Relaxed structures from a DFT study of an N vacancy near the interface of pseudomorphic Al0.25Ga0.75N on GaN(0001)

They can include metastable forms and reference structures, such as a clean host or a free molecule. Learned potentials proposed many of the starting structures, and made any amorphous part.

A periodic cell (Al20Ga140N159, charge +3), relaxed in r2SCAN:
319
Lattice="12.7344 0 0 0 11.0283 0 0 0 25.7721" pbc="T T T"
N 3.186 1.835 0.654
N 6.365 1.842 0.708
N 9.557 1.844 0.673
N 12.731 1.84 0.7
N 1.59 4.592 0.702
N 4.779 4.591 0.701
N 7.958 4.599 0.713
N 11.143 4.593 0.7
N 0 7.351 0.658
N 3.182 7.352 0.703
N 6.365 7.356 0.655
N 9.55 7.358 0.702
N 1.593 10.109 0.704
N 4.77 10.107 0.711
N 7.96 10.106 0.708
N 11.143 10.109 0.712
Ga 7.968 0.925 1.342
Ga 1.586 6.434 1.348
Ga 1.597 0.915 1.355
Ga 4.739 0.901 1.379
Ga 11.169 0.9 1.385
Ga 0.006 3.679 1.365
Ga 3.177 3.67 1.352
Ga 6.369 3.713 1.39
Ga 9.549 3.71 1.385
Ga 4.77 6.438 1.355
Ga 7.951 6.448 1.358
Ga 11.157 6.441 1.356
Ga 0.011 9.176 1.354
Ga 3.17 9.181 1.365
Ga 6.332 9.17 1.379
Ga 9.585 9.178 1.39
N 1.593 0.921 3.292
N 4.774 0.92 3.3
N 7.96 0.92 3.27
N 11.141 0.919 3.304
N 3.184 3.673 3.291
N 6.367 3.676 3.308
N 9.55 3.676 3.305
N 12.733 3.676 3.299
N 1.589 6.434 3.29
N 4.778 6.434 3.292
N 7.956 6.436 3.294
N 11.142 6.434 3.293
N -0.001 9.188 3.294
N 3.183 9.19 3.3
N 6.367 9.189 3.301
N 9.55 9.191 3.308
Ga 1.592 4.598 3.947
Ga 3.18 7.35 3.949
Ga 0.005 1.842 3.956
Ga 3.179 1.842 3.957
Ga 6.367 1.836 3.953
Ga 9.55 1.838 3.956
Ga 4.768 4.597 3.954
Ga 7.959 4.601 3.961
Ga 11.148 4.599 3.956
Ga 6.365 7.348 3.959
Ga 9.551 7.347 3.956
Ga 0.002 7.352 3.952
Ga 1.59 10.109 3.951
Ga 4.769 10.107 3.959
Ga 7.957 10.111 3.953
Ga 11.149 10.106 3.961
N -0.001 1.838 5.893
N 3.183 1.838 5.893
N 6.369 1.837 5.889
N 9.548 1.837 5.891
N 1.592 4.595 5.889
N 4.775 4.595 5.892
N 7.958 4.596 5.896
N 11.142 4.595 5.893
N -0.001 7.352 5.892
N 3.183 7.352 5.89
N 6.367 7.353 5.895
N 9.55 7.352 5.894
N 1.591 10.11 5.891
N 4.775 10.11 5.894
N 7.958 10.112 5.889
N 11.142 10.109 5.895
Ga 1.591 0.918 6.542
Ga 4.775 0.919 6.542
Ga 7.958 0.919 6.545
Ga 11.142 0.919 6.542
Ga 0.001 3.677 6.542
Ga 3.182 3.677 6.541
Ga 6.365 3.676 6.542
Ga 9.551 3.676 6.542
Ga 1.591 6.433 6.538
Ga 4.773 6.433 6.541
Ga 7.958 6.434 6.545
Ga 11.143 6.434 6.542
Ga 0.001 9.189 6.542
Ga 3.181 9.189 6.541
Ga 6.367 9.191 6.542
Ga 9.55 9.191 6.543
N 1.591 0.919 8.485
N 4.776 0.919 8.485
N 7.958 0.919 8.487
N 11.141 0.919 8.486
N -0.001 3.676 8.487
N 3.183 3.676 8.485
N 6.366 3.675 8.488
N 9.549 3.675 8.486
N 1.591 6.433 8.483
N 4.775 6.433 8.485
N 7.958 6.433 8.488
N 11.141 6.433 8.486
N 3.183 9.19 8.487
N 6.367 9.191 8.486
N 9.549 9.191 8.488
N 12.733 9.191 8.485
Ga -0.001 1.837 9.127
Ga 3.183 1.838 9.124
Ga 6.366 1.837 9.13
Ga 9.55 1.838 9.127
Ga 1.592 4.596 9.125
Ga 4.773 4.595 9.127
Ga 7.959 4.595 9.128
Ga 11.14 4.596 9.127
Ga 0 7.352 9.123
Ga 3.182 7.35 9.125
Ga 6.366 7.353 9.125
Ga 9.55 7.351 9.128
Ga 1.59 10.11 9.126
Ga 4.776 10.11 9.127
Ga 7.957 10.11 9.13
Ga 11.143 10.11 9.127
N 3.183 1.837 11.073
N 6.367 1.835 11.082
N 9.549 1.837 11.077
N 12.732 1.835 11.078
N 1.593 4.596 11.076
N 4.773 4.596 11.079
N 7.96 4.595 11.081
N 11.138 4.596 11.079
N 3.183 7.349 11.077
N -0.001 7.352 11.072
N 6.366 7.353 11.074
N 9.55 7.351 11.08
N 1.588 10.11 11.077
N 4.777 10.111 11.08
N 7.956 10.111 11.082
N 11.143 10.111 11.08
Ga 1.592 0.919 11.711
Ga 4.773 0.92 11.714
Ga 7.96 0.92 11.717
Ga 11.14 0.92 11.715
Ga -0.001 3.676 11.7
Ga 3.182 3.674 11.711
Ga 6.365 3.675 11.704
Ga 9.55 3.674 11.715
Ga 1.589 6.434 11.711
Ga 4.775 6.434 11.711
Ga 7.956 6.434 11.711
Ga 11.144 6.434 11.711
Ga -0.001 9.188 11.711
Ga 3.182 9.189 11.7
Ga 6.366 9.188 11.715
Ga 9.549 9.19 11.704
N -0.001 3.676 13.649
N 3.181 9.189 13.649
N 1.621 0.936 13.672
N 4.745 0.937 13.68
N 7.988 0.937 13.685
N 11.109 0.937 13.679
N 3.181 3.641 13.672
N 9.55 3.638 13.68
N 6.365 3.674 13.657
N 1.559 6.451 13.672
N 4.804 6.451 13.673
N 7.927 6.45 13.674
N 11.172 6.451 13.673
N -0.001 9.154 13.673
N 6.367 9.155 13.68
N 9.547 9.191 13.657
Ga 0.001 1.839 14.276
Al 3.18 1.839 14.265
Ga 6.366 1.838 14.284
Al 9.55 1.838 14.274
Ga 1.59 4.596 14.277
Ga 4.771 4.596 14.276
Ga 7.958 4.596 14.276
Ga 11.144 4.596 14.276
Al 6.365 7.349 14.266
Ga 9.55 7.349 14.276
Al 0 7.352 14.266
Ga 3.181 7.351 14.277
Ga 1.59 10.109 14.276
Ga 4.771 10.107 14.274
Ga 7.958 10.109 14.284
Ga 11.144 10.108 14.276
N 3.179 1.839 16.166
N 9.547 1.836 16.187
N 0.001 1.875 16.241
N 1.56 4.577 16.241
N 4.802 4.578 16.241
N 7.927 4.58 16.243
N 11.175 4.578 16.242
N 6.365 7.348 16.167
N 0 7.352 16.167
N 3.181 7.387 16.242
N 9.55 7.385 16.242
N 1.621 10.092 16.241
N 4.739 10.089 16.241
N 11.113 10.09 16.242
N 6.367 1.872 16.264
N 7.988 10.093 16.265
Ga 1.595 0.92 16.828
Ga 4.755 0.917 16.817
Ga 7.964 0.922 16.833
Ga 11.147 0.917 16.82
Al 0.001 3.677 16.827
Ga 3.179 3.671 16.828
Al 6.363 3.687 16.819
Ga 9.552 3.682 16.821
Ga 1.585 6.435 16.829
Ga 4.774 6.436 16.828
Ga 7.953 6.438 16.828
Ga 11.151 6.437 16.828
Ga 0.002 9.181 16.828
Al 3.177 9.187 16.826
Ga 6.354 9.175 16.817
Al 9.559 9.183 16.819
N 0.001 3.676 18.73
N 6.362 3.693 18.726
N 3.179 9.189 18.728
N 9.563 9.179 18.726
N 1.622 0.935 18.798
N 4.725 0.931 18.794
N 11.122 0.933 18.794
N 3.18 3.637 18.799
N 9.554 3.653 18.795
N 1.557 6.451 18.797
N 4.801 6.452 18.799
N 7.925 6.453 18.802
N 11.178 6.453 18.8
N 6.351 9.14 18.795
N -0.001 9.152 18.798
N 7.99 0.937 18.878
Ga 6.311 1.873 19.319
Al 9.597 1.865 19.339
Ga 7.961 10.044 19.32
Ga 0.009 1.847 19.383
Al 3.169 1.841 19.385
Ga 1.585 4.596 19.387
Ga 4.765 4.6 19.385
Ga 7.955 4.599 19.383
Ga 11.159 4.6 19.383
Al 6.359 7.338 19.386
Ga 9.556 7.345 19.386
Al 0.004 7.353 19.387
Ga 3.176 7.358 19.386
Ga 1.594 10.104 19.385
Ga 4.757 10.099 19.381
Ga 11.147 10.103 19.383
N 3.181 1.838 21.287
N 9.575 1.854 21.279
N 6.365 7.347 21.289
N 0.001 7.355 21.286
Ga 7.954 0.916 21.42
N 6.344 1.883 21.355
N 12.733 1.877 21.358
N 1.558 4.576 21.358
N 4.806 4.572 21.359
N 7.926 4.573 21.362
N 11.176 4.577 21.358
N 3.18 7.39 21.356
N 9.548 7.391 21.361
N 1.623 10.088 21.356
N 4.74 10.089 21.36
N 7.985 10.067 21.355
N 11.106 10.092 21.361
Ga 1.594 0.915 21.937
Ga 4.746 0.911 21.933
Ga 11.155 0.913 21.937
Al 0.004 3.678 21.949
Ga 3.176 3.67 21.947
Al 6.365 3.69 21.94
Ga 9.554 3.692 21.937
Ga 4.768 6.435 21.938
Ga 7.952 6.438 21.949
Ga 11.156 6.442 21.936
Ga 6.345 9.169 21.933
Al 9.563 9.185 21.941
Ga 1.584 6.436 21.951
Ga 0.005 9.18 21.952
Al 3.174 9.184 21.954
N 6.373 3.688 23.849
N 9.562 9.192 23.849
N 1.625 0.922 23.903
N 4.718 0.925 23.908
N 11.122 0.929 23.908
N 3.18 3.628 23.917
N 0 3.673 23.855
N 9.554 3.661 23.909
N 1.554 6.454 23.915
N 4.791 6.453 23.905
N 7.921 6.451 23.921
N 11.19 6.468 23.904
N 6.343 9.13 23.909
N 3.184 9.192 23.854
N 12.729 9.155 23.917
Ga 0.062 1.848 24.529
Al 3.13 1.839 24.537
Ga 1.589 4.604 24.53
Ga 4.728 4.635 24.532
Ga 11.197 4.647 24.53
Al 6.337 7.3 24.538
Ga 9.574 7.303 24.533
Al 0.013 7.363 24.537
Ga 3.166 7.362 24.529
Ga 1.593 10.096 24.531
Ga 7.959 4.604 24.552
Ga 4.747 10.092 24.551
Ga 11.159 10.101 24.55
Ga 6.023 2.039 24.653
Al 9.928 2.059 24.681
Ga 7.959 9.711 24.654

A periodic cell (Al20Ga140N159, charge -2, net moment 1 μB), relaxed in r2SCAN:
319
Lattice="12.7344 0 0 0 11.0283 0 0 0 25.7721" pbc="T T T"
N 9.491 1.808 0.55
N 3.157 1.825 0.673
N 12.708 1.837 0.704
N 1.577 4.586 0.711
N 4.761 4.576 0.717
N 7.939 4.583 0.708
N 11.129 4.586 0.703
N 3.167 7.34 0.713
N 6.345 7.331 0.675
N 9.533 7.345 0.712
N 12.718 7.347 0.666
N 1.571 10.1 0.711
N 4.746 10.091 0.72
N 11.117 10.101 0.705
N 6.325 1.833 0.789
N 7.933 10.069 0.794
Ga 1.568 0.913 1.334
Ga 7.932 0.901 1.338
Ga 11.091 0.921 1.289
Ga 9.528 3.638 1.289
Ga 3.169 3.656 1.338
Ga 12.717 3.67 1.34
Ga 1.568 6.428 1.334
Ga 4.761 6.416 1.336
Ga 7.939 6.422 1.333
Ga 11.127 6.428 1.328
Ga 3.159 9.177 1.348
Ga 12.709 9.182 1.33
Ga 4.737 0.903 1.357
Ga 6.35 3.663 1.353
Ga 6.334 9.159 1.359
Ga 9.53 9.176 1.353
N 1.572 0.912 3.291
N 4.748 0.905 3.314
N 7.95 0.914 3.302
N 11.115 0.918 3.262
N 3.168 3.664 3.296
N 6.353 3.674 3.312
N 9.537 3.656 3.261
N 12.72 3.669 3.293
N 1.573 6.426 3.292
N 4.759 6.423 3.295
N 7.944 6.425 3.293
N 11.129 6.425 3.287
N 3.162 9.179 3.303
N 6.341 9.172 3.315
N 9.542 9.178 3.311
N 12.716 9.182 3.289
Ga 3.162 1.829 3.938
Ga 6.351 1.829 3.924
Ga 9.535 1.831 3.929
Ga 12.71 1.829 3.915
Ga 1.577 4.588 3.927
Ga 4.76 4.586 3.933
Ga 7.952 4.584 3.921
Ga 11.123 4.584 3.913
Ga 3.167 7.341 3.93
Ga 6.352 7.336 3.938
Ga 9.538 7.342 3.93
Ga 12.717 7.345 3.928
Ga 1.572 10.101 3.928
Ga 4.754 10.096 3.942
Ga 7.943 10.099 3.923
Ga 11.127 10.109 3.92
N 3.169 1.833 5.892
N 6.355 1.832 5.885
N 9.541 1.834 5.885
N 12.72 1.832 5.876
N 1.58 4.591 5.884
N 4.763 4.59 5.89
N 7.953 4.588 5.881
N 11.13 4.589 5.875
N 3.172 7.346 5.887
N 6.356 7.342 5.893
N 9.54 7.345 5.887
N 12.723 7.348 5.884
N 1.579 10.104 5.885
N 4.761 10.102 5.897
N 7.947 10.103 5.885
N 11.133 10.109 5.88
Ga 1.577 0.914 6.521
Ga 4.764 0.914 6.523
Ga 7.947 0.913 6.517
Ga 11.132 0.915 6.521
Ga 3.171 3.672 6.524
Ga 6.359 3.67 6.519
Ga 9.542 3.671 6.521
Ga 12.722 3.67 6.515
Ga 1.58 6.428 6.521
Ga 4.763 6.427 6.526
Ga 7.951 6.425 6.522
Ga 11.132 6.426 6.518
Ga 3.17 9.184 6.526
Ga 6.357 9.184 6.522
Ga 9.541 9.187 6.517
Ga 12.722 9.187 6.519
N 1.585 0.917 8.477
N 4.77 0.917 8.479
N 7.954 0.917 8.475
N 11.138 0.917 8.477
N 3.178 3.675 8.479
N 6.363 3.675 8.479
N 9.547 3.675 8.477
N 12.729 3.674 8.476
N 1.587 6.431 8.477
N 4.769 6.431 8.481
N 7.954 6.431 8.478
N 11.138 6.43 8.475
N 3.177 9.188 8.484
N 6.362 9.188 8.479
N 9.546 9.188 8.477
N 12.729 9.188 8.476
Ga 3.179 1.836 9.113
Ga 6.363 1.835 9.114
Ga 9.546 1.837 9.111
Ga 12.73 1.836 9.114
Ga 1.588 4.594 9.114
Ga 4.77 4.594 9.116
Ga 7.956 4.594 9.115
Ga 11.137 4.594 9.114
Ga 3.178 7.349 9.118
Ga 9.547 7.349 9.112
Ga 6.363 7.35 9.114
Ga 12.73 7.351 9.111
Ga 1.585 10.108 9.116
Ga 4.772 10.108 9.115
Ga 7.954 10.108 9.113
Ga 11.139 10.108 9.113
N 0.001 1.838 11.072
N 3.184 1.84 11.067
N 6.367 1.837 11.071
N 9.551 1.84 11.066
N 1.595 4.599 11.072
N 4.773 4.599 11.073
N 7.961 4.599 11.072
N 11.141 4.599 11.071
N 0.001 7.354 11.066
N 3.184 7.351 11.075
N 6.367 7.354 11.068
N 9.551 7.351 11.069
N 1.59 10.113 11.073
N 4.778 10.112 11.073
N 7.956 10.113 11.071
N 11.145 10.112 11.071
Ga 1.596 0.922 11.711
Ga 4.775 0.922 11.711
Ga 7.961 0.922 11.709
Ga 11.142 0.922 11.709
Ga 0.002 3.679 11.697
Ga 3.185 3.676 11.712
Ga 6.367 3.678 11.699
Ga 9.552 3.677 11.709
Ga 1.591 6.436 11.712
Ga 4.778 6.436 11.714
Ga 7.958 6.438 11.711
Ga 11.145 6.438 11.709
Ga 0.001 9.19 11.71
Ga 3.185 9.192 11.702
Ga 6.367 9.19 11.712
Ga 9.551 9.192 11.697
N 0.009 3.683 13.644
N 6.373 3.681 13.645
N 9.556 9.195 13.643
N 1.633 0.942 13.671
N 4.752 0.941 13.672
N 7.997 0.943 13.669
N 11.12 0.942 13.669
N 3.192 3.645 13.673
N 9.557 3.648 13.67
N 1.568 6.457 13.674
N 4.814 6.456 13.675
N 7.933 6.459 13.671
N 11.18 6.46 13.67
N 0.008 9.159 13.67
N 3.191 9.195 13.651
N 6.373 9.159 13.672
Ga 0.011 1.846 14.282
Al 3.194 1.843 14.278
Ga 6.375 1.845 14.287
Al 9.559 1.845 14.271
Ga 1.601 4.6 14.29
Ga 4.784 4.6 14.293
Ga 7.962 4.603 14.285
Ga 11.153 4.604 14.283
Al 0.007 7.358 14.277
Ga 3.192 7.358 14.293
Al 6.374 7.359 14.281
Ga 9.556 7.36 14.29
Ga 1.6 10.114 14.29
Ga 4.783 10.115 14.294
Ga 7.966 10.114 14.287
Ga 11.148 10.111 14.284
N 3.201 1.846 16.171
N 9.566 1.85 16.16
N 0.02 1.886 16.234
N 6.38 1.883 16.24
N 1.577 4.586 16.245
N 4.821 4.584 16.249
N 7.933 4.59 16.238
N 11.191 4.593 16.235
N 0.012 7.361 16.169
N 3.196 7.395 16.249
N 6.377 7.363 16.174
N 9.559 7.4 16.246
N 1.635 10.099 16.245
N 4.756 10.1 16.25
N 8 10.1 16.24
N 11.12 10.093 16.236
Ga 1.615 0.932 16.85
Ga 7.978 0.932 16.844
Ga 11.158 0.927 16.828
Al 0.014 3.687 16.841
Ga 9.563 3.69 16.829
Ga 4.789 0.932 16.861
Ga 3.199 3.677 16.856
Al 6.381 3.68 16.853
Ga 1.597 6.446 16.854
Ga 4.795 6.443 16.859
Ga 7.963 6.447 16.857
Ga 11.157 6.452 16.853
Ga 0.01 9.192 16.852
Al 3.196 9.198 16.851
Ga 6.382 9.195 16.863
Al 9.556 9.203 16.852
N 0.017 3.691 18.729
N 6.387 3.675 18.742
N 3.197 9.196 18.739
N 9.553 9.212 18.742
N 1.651 0.948 18.802
N 4.773 0.948 18.813
N 11.149 0.94 18.768
N 8.024 0.958 18.786
N 3.205 3.647 18.811
N 9.568 3.677 18.769
N 1.571 6.462 18.808
N 4.825 6.456 18.814
N 7.939 6.467 18.811
N 11.184 6.477 18.807
N 0.012 9.164 18.805
N 6.387 9.169 18.817
Al 9.597 1.868 19.346
Al 3.212 1.844 19.415
Ga 6.413 1.841 19.449
Ga 0.022 1.857 19.404
Ga 1.605 4.6 19.414
Ga 4.81 4.59 19.431
Ga 7.967 4.601 19.415
Ga 11.164 4.613 19.406
Al 0.012 7.367 19.414
Ga 3.2 7.364 19.419
Al 6.382 7.368 19.421
Ga 9.556 7.386 19.428
Ga 1.611 10.116 19.414
Ga 4.784 10.114 19.422
Ga 11.143 10.119 19.412
Ga 7.978 10.15 19.453
N 9.693 1.926 21.173
N 3.215 1.84 21.297
N 0.012 7.372 21.299
N 6.375 7.363 21.302
N 0.049 1.895 21.355
N 6.427 1.852 21.395
N 1.584 4.586 21.368
N 4.844 4.562 21.389
N 7.938 4.582 21.371
N 11.21 4.625 21.358
N 3.198 7.386 21.374
N 9.547 7.429 21.388
N 1.632 10.096 21.369
N 4.742 10.088 21.37
N 11.108 10.105 21.368
N 7.99 10.158 21.4
Ga 11.169 0.951 21.938
Ga 9.588 3.695 21.939
Ga 1.628 0.932 21.973
Ga 4.809 0.922 21.982
Al 6.405 3.63 22.011
Al 0.018 3.694 21.965
Ga 3.206 3.665 21.978
Ga 1.591 6.445 21.975
Ga 4.801 6.428 21.984
Ga 7.955 6.444 21.981
Ga 11.151 6.474 21.977
Al 3.188 9.188 21.978
Ga 6.381 9.205 21.986
Al 9.518 9.247 22.01
Ga 12.73 9.201 21.975
Ga 8.166 1.049 22.151
N 1.614 0.935 23.928
N 4.67 0.899 23.923
N 11.142 0.947 23.897
N 6.4 3.536 23.906
N 3.177 3.619 23.933
N -0.001 3.692 23.858
N 9.579 3.684 23.898
N 4.802 6.391 23.939
N 7.905 6.433 23.935
N 1.538 6.451 23.93
N 11.149 6.5 23.932
N 6.29 9.083 23.925
N 3.142 9.159 23.868
N 12.698 9.159 23.929
N 9.436 9.281 23.905
Al 9.54 1.846 24.355
Al 3.167 1.824 24.544
Ga -0.001 1.854 24.523
Ga 4.808 4.513 24.537
Ga 1.59 4.591 24.529
Ga 7.947 4.555 24.523
Ga 11.148 4.628 24.522
Ga 3.178 7.326 24.531
Al 6.344 7.317 24.546
Ga 9.498 7.409 24.531
Al 12.717 7.366 24.54
Ga 1.568 10.103 24.528
Ga 4.729 10.077 24.529
Ga 11.085 10.122 24.521
Ga 6.413 1.557 24.6
Ga 7.732 10.265 24.604

A periodic cell (Al20Ga140N159, charge -4, net moment 1 μB), relaxed in r2SCAN:
319
Lattice="12.7344 0 0 0 11.0283 0 0 0 25.7721" pbc="T T T"
N 3.155 1.846 0.672
N 9.517 1.824 0.657
N 12.711 1.839 0.706
N 1.57 4.598 0.713
N 4.746 4.62 0.723
N 7.934 4.601 0.714
N 11.124 4.585 0.707
N 9.545 7.346 0.714
N 3.166 7.368 0.713
N 6.355 7.358 0.665
N 12.722 7.352 0.663
N 1.581 10.114 0.712
N 4.762 10.118 0.721
N 7.949 10.097 0.724
N 11.13 10.104 0.703
N 6.29 1.877 0.843
Ga 1.572 0.93 1.326
Ga 7.915 0.925 1.308
Ga 11.097 0.924 1.306
Ga 9.52 3.649 1.309
Ga 3.168 3.676 1.336
Ga 12.712 3.672 1.338
Ga 1.574 6.441 1.329
Ga 7.943 6.438 1.328
Ga 11.134 6.427 1.326
Ga 4.767 6.455 1.334
Ga 3.176 9.204 1.343
Ga 6.366 9.196 1.325
Ga 9.531 9.193 1.332
Ga 12.718 9.189 1.323
Ga 4.736 0.932 1.358
Ga 6.336 3.7 1.373
N 1.573 0.923 3.288
N 4.739 0.914 3.324
N 7.942 0.92 3.297
N 11.124 0.92 3.28
N 3.167 3.677 3.296
N 6.349 3.7 3.33
N 9.534 3.674 3.282
N 12.719 3.676 3.294
N 1.577 6.436 3.289
N 4.761 6.444 3.295
N 7.945 6.44 3.292
N 11.134 6.432 3.287
N 3.167 9.193 3.3
N 6.348 9.189 3.297
N 9.543 9.189 3.297
N 12.722 9.188 3.285
Ga 3.16 1.841 3.939
Ga 6.348 1.841 3.91
Ga 9.53 1.835 3.916
Ga 12.712 1.835 3.918
Ga 1.575 4.597 3.924
Ga 4.755 4.606 3.936
Ga 7.951 4.602 3.929
Ga 11.123 4.592 3.917
Ga 3.168 7.357 3.926
Ga 6.356 7.357 3.93
Ga 9.54 7.354 3.92
Ga 12.72 7.354 3.925
Ga 1.576 10.113 3.922
Ga 4.761 10.107 3.935
Ga 7.945 10.113 3.914
Ga 11.129 10.113 3.917
N 3.166 1.842 5.894
N 6.353 1.84 5.881
N 9.54 1.839 5.88
N 12.721 1.839 5.88
N 1.578 4.598 5.883
N 4.758 4.6 5.893
N 7.951 4.598 5.889
N 11.131 4.596 5.878
N 3.171 7.354 5.885
N 6.357 7.352 5.888
N 9.541 7.352 5.881
N 12.723 7.354 5.882
N 1.58 10.112 5.882
N 4.763 10.107 5.894
N 7.948 10.108 5.881
N 11.133 10.111 5.879
Ga 1.576 0.92 6.521
Ga 4.765 0.921 6.516
Ga 7.946 0.92 6.51
Ga 11.13 0.92 6.515
Ga 3.169 3.68 6.524
Ga 6.356 3.677 6.515
Ga 9.541 3.675 6.517
Ga 12.722 3.676 6.516
Ga 1.58 6.435 6.519
Ga 4.764 6.437 6.523
Ga 7.951 6.435 6.52
Ga 11.132 6.433 6.516
Ga 3.171 9.192 6.522
Ga 6.359 9.191 6.519
Ga 9.54 9.192 6.514
Ga 12.723 9.192 6.516
N 1.584 0.918 8.477
N 4.769 0.919 8.476
N 7.953 0.919 8.472
N 11.137 0.918 8.474
N 3.176 3.677 8.48
N 6.361 3.677 8.477
N 9.546 3.676 8.475
N 12.729 3.676 8.477
N 1.586 6.433 8.476
N 4.769 6.435 8.479
N 7.954 6.434 8.477
N 11.137 6.432 8.474
N 3.176 9.19 8.482
N 6.362 9.19 8.477
N 9.546 9.19 8.476
N 12.729 9.19 8.475
Ga 3.177 1.838 9.111
Ga 6.362 1.837 9.11
Ga 9.544 1.837 9.108
Ga 12.727 1.836 9.113
Ga 1.586 4.596 9.115
Ga 4.769 4.596 9.114
Ga 7.954 4.595 9.111
Ga 11.136 4.595 9.112
Ga 3.177 7.351 9.116
Ga 6.362 7.353 9.112
Ga 9.546 7.351 9.111
Ga 12.729 7.352 9.11
Ga 1.584 10.11 9.115
Ga 4.771 10.111 9.113
Ga 7.953 10.111 9.11
Ga 11.138 10.11 9.111
N 3.18 1.838 11.067
N 6.364 1.834 11.07
N 9.548 1.837 11.064
N 12.732 1.835 11.072
N 1.592 4.596 11.074
N 4.769 4.596 11.073
N 7.958 4.595 11.07
N 11.138 4.596 11.071
N 3.18 7.348 11.075
N 9.549 7.348 11.07
N 6.364 7.351 11.068
N 12.732 7.351 11.066
N 1.587 10.11 11.073
N 4.774 10.11 11.072
N 7.954 10.11 11.07
N 11.143 10.11 11.071
Ga 1.592 0.919 11.711
Ga 4.771 0.919 11.709
Ga 7.958 0.919 11.707
Ga 11.139 0.919 11.707
Ga 3.182 3.673 11.712
Ga 6.364 3.675 11.697
Ga 9.549 3.673 11.707
Ga 12.733 3.675 11.699
Ga 1.588 6.433 11.712
Ga 4.774 6.433 11.711
Ga 7.955 6.433 11.707
Ga 11.143 6.433 11.709
Ga -0.001 9.187 11.71
Ga 3.182 9.189 11.7
Ga 6.365 9.187 11.709
Ga 9.549 9.189 11.695
N 0.006 3.674 13.648
N 6.369 3.674 13.646
N 3.187 9.188 13.65
N 9.555 9.187 13.644
N 1.629 0.934 13.674
N 4.747 0.935 13.671
N 7.994 0.935 13.669
N 11.117 0.935 13.67
N 3.187 3.637 13.676
N 9.555 3.638 13.67
N 1.565 6.449 13.676
N 4.809 6.448 13.674
N 7.93 6.449 13.669
N 11.18 6.449 13.671
N 0.006 9.15 13.672
N 6.369 9.151 13.671
Ga 0.006 1.837 14.287
Al 3.189 1.835 14.279
Ga 6.37 1.837 14.287
Al 9.555 1.835 14.271
Ga 1.596 4.592 14.292
Ga 4.78 4.592 14.292
Ga 7.96 4.592 14.285
Ga 11.148 4.592 14.286
Al 0.005 7.35 14.277
Al 6.37 7.349 14.274
Ga 9.555 7.349 14.284
Ga 3.188 7.351 14.292
Ga 1.597 10.107 14.292
Ga 4.778 10.108 14.289
Ga 7.963 10.106 14.284
Ga 11.147 10.105 14.282
N 3.193 1.835 16.171
N 9.56 1.835 16.16
N 0.013 1.872 16.242
N 6.373 1.871 16.239
N 1.568 4.574 16.249
N 4.813 4.573 16.249
N 7.93 4.574 16.239
N 11.184 4.574 16.24
N 0.008 7.349 16.169
N 6.372 7.347 16.163
N 3.19 7.387 16.249
N 9.557 7.381 16.238
N 1.631 10.089 16.249
N 4.749 10.091 16.243
N 7.997 10.085 16.237
N 11.121 10.085 16.234
Ga 7.972 0.918 16.844
Ga 11.148 0.917 16.839
Al 0.008 3.672 16.849
Ga 9.556 3.668 16.84
Ga 7.957 6.433 16.849
Ga 6.371 9.178 16.846
Al 9.561 9.184 16.836
Ga 1.609 0.921 16.859
Ga 4.781 0.921 16.861
Ga 3.191 3.664 16.858
Al 6.375 3.668 16.852
Ga 1.593 6.434 16.856
Ga 4.79 6.433 16.855
Ga 11.156 6.433 16.851
Ga 0.008 9.18 16.853
Al 3.193 9.19 16.853
N 0.011 3.67 18.736
N 6.378 3.665 18.736
N 3.197 9.19 18.74
N 9.573 9.179 18.714
N 1.643 0.937 18.812
N 4.763 0.938 18.81
N 8.01 0.93 18.783
N 11.131 0.929 18.782
N 3.193 3.631 18.81
N 9.559 3.641 18.783
N 1.57 6.449 18.811
N 4.818 6.448 18.806
N 7.933 6.45 18.799
N 11.19 6.447 18.801
N 0.016 9.147 18.805
N 6.369 9.145 18.79
Ga 0.009 1.837 19.422
Al 3.207 1.832 19.43
Al 9.568 1.834 19.384
Ga 1.596 4.585 19.42
Ga 4.796 4.584 19.42
Ga 7.961 4.586 19.415
Ga 11.154 4.584 19.415
Al 0.009 7.349 19.416
Ga 3.196 7.359 19.421
Al 6.378 7.352 19.416
Ga 9.56 7.355 19.411
Ga 1.611 10.104 19.422
Ga 4.787 10.108 19.426
Ga 7.98 10.095 19.398
Ga 11.146 10.103 19.41
Ga 6.403 1.831 19.451
N 9.618 1.861 21.228
N 3.213 1.835 21.313
N 6.374 7.346 21.297
N 0.01 7.352 21.299
N 8.015 10.035 21.306
N 0.022 1.869 21.371
N 6.419 1.863 21.387
N 1.567 4.576 21.372
N 4.814 4.577 21.363
N 7.933 4.574 21.358
N 11.189 4.573 21.361
N 3.193 7.397 21.373
N 9.568 7.368 21.355
N 1.64 10.091 21.372
N 4.762 10.098 21.375
N 11.124 10.086 21.356
Ga 1.621 0.927 21.986
Ga 4.831 0.938 22.019
Ga 11.127 0.927 21.985
Ga 9.553 3.646 21.969
Al 0.005 3.669 21.975
Ga 3.198 3.667 21.984
Al 6.38 3.664 21.996
Ga 1.595 6.44 21.979
Ga 4.796 6.438 21.984
Ga 7.961 6.429 21.979
Ga 11.158 6.425 21.98
Ga 0.007 9.187 21.98
Al 3.207 9.203 21.985
Ga 6.401 9.192 21.977
Al 9.562 9.173 21.969
Ga 8.094 0.874 22.138
N 9.61 9.104 23.844
N 11.049 0.95 23.93
N 1.634 0.956 23.938
N 9.531 3.63 23.912
N 3.172 3.652 23.936
N 12.732 3.668 23.862
N 6.303 3.79 23.856
N 11.196 6.421 23.93
N 1.561 6.463 23.932
N 4.801 6.506 23.934
N 7.926 6.458 23.929
N 0.012 9.157 23.931
N 3.202 9.225 23.872
N 6.404 9.181 23.926
N 4.811 0.985 23.962
Ga 8.057 10.246 24.443
Al 3.222 1.848 24.544
Al 9.259 1.76 24.481
Ga 12.692 1.832 24.523
Ga 1.575 4.593 24.531
Ga 4.757 4.637 24.538
Ga 7.931 4.579 24.52
Ga 11.124 4.555 24.521
Ga 9.561 7.329 24.53
Ga 3.184 7.392 24.531
Al 6.383 7.387 24.535
Al 12.729 7.354 24.535
Ga 1.603 10.123 24.529
Ga 11.114 10.115 24.512
Ga 4.822 10.155 24.533
Ga 6.61 1.92 24.604
